Relaxed crystal structures

Sn7GeO16 (Immm), relaxed in HSE06:
{"group": "Immm", "cell": {"a": 6.665, "b": 6.677, "c": 12.584}, "sites": [["Sn", "2a", 0, 0, 0], ["Sn", "4i", 0, 0, 0.2544], ["Sn", "4j", 0.5, 0, 0.1233], ["Sn", "4j", 0.5, 0, 0.3765], ["Ge", "2c", 0.5, 0.5, 0], ["O", "4e", 0.3038, 0, 0], ["O", "4f", 0.2045, 0.5, 0], ["O", "8l", 0, 0.1869, 0.3848], ["O", "8l", 0, 0.1942, 0.1268], ["O", "8m", 0.3066, 0, 0.2491]]}

Ge7SiO16 (Immm), relaxed in HSE06:
{"group": "Immm", "cell": {"a": 6.191, "b": 6.202, "c": 11.347}, "sites": [["Ge", "2a", 0, 0, 0], ["Ge", "4i", 0, 0, 0.2526], ["Ge", "4j", 0.5, 0, 0.1239], ["Ge", "4j", 0.5, 0, 0.376], ["Si", "2c", 0.5, 0.5, 0], ["O", "4e", 0.3047, 0, 0], ["O", "4f", 0.2003, 0.5, 0], ["O", "8l", 0, 0.1886, 0.3816], ["O", "8l", 0, 0.1943, 0.1259], ["O", "8m", 0.3064, 0, 0.2494]]}

MnGe7O16 (Immm), relaxed in HSE06:
{"group": "Immm", "cell": {"a": 6.224, "b": 6.23, "c": 11.457}, "sites": [["Ge", "2a", 0, 0, 0], ["Ge", "4i", 0, 0, 0.25], ["Ge", "4j", 0.5, 0, 0.1247], ["Ge", "4j", 0.5, 0, 0.3749], ["Mn", "2c", 0.5, 0.5, 0], ["O", "4e", 0.3063, 0, 0], ["O", "4f", 0.1941, 0.5, 0], ["O", "8l", 0, 0.1934, 0.3747], ["O", "8l", 0, 0.1938, 0.1249], ["O", "8m", 0.3063, 0, 0.2499]]}

Ge7SiO16 (Cmmm), relaxed in HSE06:
{"group": "Cmmm", "cell": {"a": 12.372, "b": 12.414, "c": 2.837}, "sites": [["Si", "2a", 0, 0, 0], ["Ge", "2b", 0.5, 0, 0], ["Ge", "4e", 0.25, 0.25, 0], ["Ge", "4h", 0.246, 0, 0.5], ["Ge", "4j", 0, 0.2466, 0.5], ["O", "4g", 0.1459, 0, 0], ["O", "4g", 0.3436, 0, 0], ["O", "8p", 0.097, 0.2485, 0], ["O", "4j", 0, 0.0917, 0.5], ["O", "4j", 0, 0.4025, 0.5], ["O", "8q", 0.2491, 0.1529, 0.5]]}

ZrSn7O16 (P2/m), relaxed in HSE06:
{"group": "P2/m", "cell": {"a": 19.083, "b": 3.194, "c": 4.771, "beta": 89.87}, "sites": [["Zr", "1a", 0, 0, 0], ["Sn", "1d", 0.5, 0, 0], ["Sn", "2m", 0.2517, 0, 0.0022], ["Sn", "2n", 0.1274, 0.5, 0.5028], ["Sn", "2n", 0.3759, 0.5, 0.5012], ["O", "2m", 0.0789, 0, 0.3086], ["O", "2m", 0.3275, 0, 0.3087], ["O", "2m", 0.5758, 0, 0.3064], ["O", "2m", 0.8243, 0, 0.3025], ["O", "2n", 0.2033, 0.5, 0.1957], ["O", "2n", 0.4517, 0.5, 0.1934], ["O", "2n", 0.6999, 0.5, 0.1911], ["O", "2n", 0.9505, 0.5, 0.1972]]}

MnGe7O16 (Cmmm), relaxed in HSE06:
{"group": "Cmmm", "cell": {"a": 12.453, "b": 12.471, "c": 2.861}, "sites": [["Mn", "2a", 0, 0, 0], ["Ge", "2b", 0.5, 0, 0], ["Ge", "4e", 0.25, 0.25, 0], ["Ge", "4h", 0.2493, 0, 0.5], ["Ge", "4j", 0, 0.25, 0.5], ["O", "4g", 0.1525, 0, 0], ["O", "4g", 0.3463, 0, 0], ["O", "8p", 0.0968, 0.2502, 0], ["O", "4j", 0, 0.0968, 0.5], ["O", "4j", 0, 0.4032, 0.5], ["O", "8q", 0.2498, 0.1532, 0.5]]}

GeSi7O16 (Cmmm), relaxed in HSE06:
{"group": "Cmmm", "cell": {"a": 11.924, "b": 11.899, "c": 2.686}, "sites": [["Ge", "2a", 0, 0, 0], ["Si", "2b", 0.5, 0, 0], ["Si", "4e", 0.25, 0.25, 0], ["Si", "4h", 0.2534, 0, 0.5], ["Si", "4j", 0, 0.2534, 0.5], ["O", "4g", 0.1595, 0, 0], ["O", "4g", 0.3494, 0, 0], ["O", "8p", 0.0967, 0.2522, 0], ["O", "4j", 0, 0.1031, 0.5], ["O", "4j", 0, 0.404, 0.5], ["O", "8q", 0.2503, 0.1535, 0.5]]}

MnGe7O16 (Cmmm), relaxed in HSE06:
{"group": "Cmmm", "cell": {"a": 6.224, "b": 6.231, "c": 11.457}, "sites": [["Mn", "2a", 0, 0, 0], ["Ge", "4k", 0, 0, 0.2499], ["Ge", "2d", 0, 0, 0.5], ["Ge", "4l", 0, 0.5, 0.1249], ["Ge", "4l", 0, 0.5, 0.375], ["O", "4g", 0.306, 0, 0], ["O", "8o", 0.3063, 0, 0.2499], ["O", "4h", 0.3063, 0, 0.5], ["O", "8n", 0, 0.1934, 0.1253], ["O", "8n", 0, 0.1937, 0.375]]}
